Relaxed structures: Fm-3m Al(110) on P4/mmm MnPt(110)

4 cells of Al(110) on 3 of MnPt(110), with [001] along [1-10]; the film is strained by +0.5% and −2.7% in the plane and +1.1% along its normal. The learned potential PET-MAD placed the film on the substrate, for up to three pairs of terminations. DFT then relaxed up to 6 Å on each side of the interface, with the rest of the substrate held and the rest of the film rigid, and the same atoms of each slab alone.

The interface (Al36Mn18Pt18), relaxed in r2SCAN+rVV10:
72
Lattice="0 3.9959 0 -10.9465 0 0 0 0 38.4" pbc="T T F"
Pt -9.122 0 7.567
Pt -5.473 0 7.567
Pt -1.824 0 7.567
Mn -7.298 1.998 7.567
Mn -3.649 1.998 7.567
Mn 0 1.998 7.567
Mn -7.298 0 9.565
Mn -3.649 0 9.565
Mn 0 0 9.565
Pt -9.122 1.998 9.565
Pt -5.473 1.998 9.565
Pt -1.824 1.998 9.565
Pt -9.122 0 11.563
Pt -5.473 0 11.563
Pt -1.824 0 11.563
Mn -7.298 1.998 11.563
Mn -3.649 1.998 11.563
Mn 0 1.998 11.563
Mn 0.001 0 13.536
Mn -7.303 0 13.56
Mn -3.642 0 13.56
Pt -9.124 1.998 13.556
Pt -5.472 1.998 13.555
Pt -1.821 1.998 13.555
Mn -7.276 1.997 15.536
Mn -3.666 1.997 15.535
Pt -9.145 3.995 15.534
Pt -1.798 3.995 15.534
Mn -10.945 1.998 15.574
Pt -5.471 3.995 15.558
Pt -9.075 1.996 17.483
Pt -1.867 1.996 17.484
Mn -7.342 3.994 17.515
Mn -3.599 3.994 17.516
Pt -5.47 1.997 17.644
Mn -10.944 3.992 17.792
Al -7.203 1.995 19.395
Al -3.736 1.995 19.398
Al -5.47 3.993 19.712
Al -9.692 1.992 19.789
Al -1.245 1.992 19.789
Al -8.101 3.991 20.967
Al -2.832 3.991 20.968
Al -10.94 3.99 21.089
Al -6.761 1.993 22.231
Al -4.165 1.993 22.237
Al -9.529 1.992 22.488
Al -1.398 1.992 22.489
Al -5.464 3.99 23.718
Al -10.936 3.99 23.83
Al -8.145 3.99 23.758
Al -2.782 3.99 23.76
Al -9.568 1.992 25.254
Al -6.831 1.992 25.254
Al -4.095 1.992 25.254
Al -1.358 1.992 25.254
Al -10.936 3.989 26.706
Al -8.199 3.989 26.706
Al -5.463 3.989 26.706
Al -2.726 3.989 26.706
Al -9.567 1.992 28.088
Al -6.831 1.992 28.088
Al -4.094 1.992 28.088
Al -1.357 1.992 28.088
Al -10.937 3.99 29.564
Al -8.2 3.99 29.564
Al -5.463 3.99 29.564
Al -2.727 3.99 29.564
Al -9.569 1.994 30.905
Al -6.832 1.994 30.905
Al -4.096 1.994 30.905
Al -1.359 1.994 30.905

The strained slab of Fm-3m Al(110) alone (Al36), relaxed in r2SCAN+rVV10:
36
Lattice="0 3.9959 0 -10.9465 0 0 0 0 25.6" pbc="T T F"
Al -9.559 1.992 7.148
Al -6.822 1.991 7.147
Al -4.085 1.991 7.147
Al -1.348 1.991 7.147
Al -10.927 3.99 8.458
Al -8.19 3.99 8.458
Al -5.454 3.99 8.458
Al -2.717 3.99 8.458
Al -9.559 1.991 9.924
Al -6.822 1.991 9.924
Al -4.085 1.991 9.924
Al -1.349 1.991 9.924
Al -10.927 3.989 11.319
Al -8.191 3.989 11.319
Al -5.454 3.989 11.319
Al -2.717 3.989 11.319
Al -9.559 1.992 12.793
Al -6.823 1.992 12.793
Al -4.086 1.992 12.793
Al -1.35 1.992 12.793
Al -10.928 3.989 14.245
Al -8.191 3.989 14.245
Al -5.454 3.989 14.245
Al -2.718 3.989 14.245
Al -9.559 1.992 15.626
Al -6.822 1.992 15.626
Al -4.085 1.992 15.626
Al -1.349 1.992 15.626
Al -10.928 3.99 17.103
Al -8.192 3.99 17.103
Al -5.455 3.99 17.103
Al -2.718 3.99 17.103
Al -9.56 1.993 18.444
Al -6.824 1.993 18.444
Al -4.087 1.993 18.444
Al -1.351 1.993 18.444
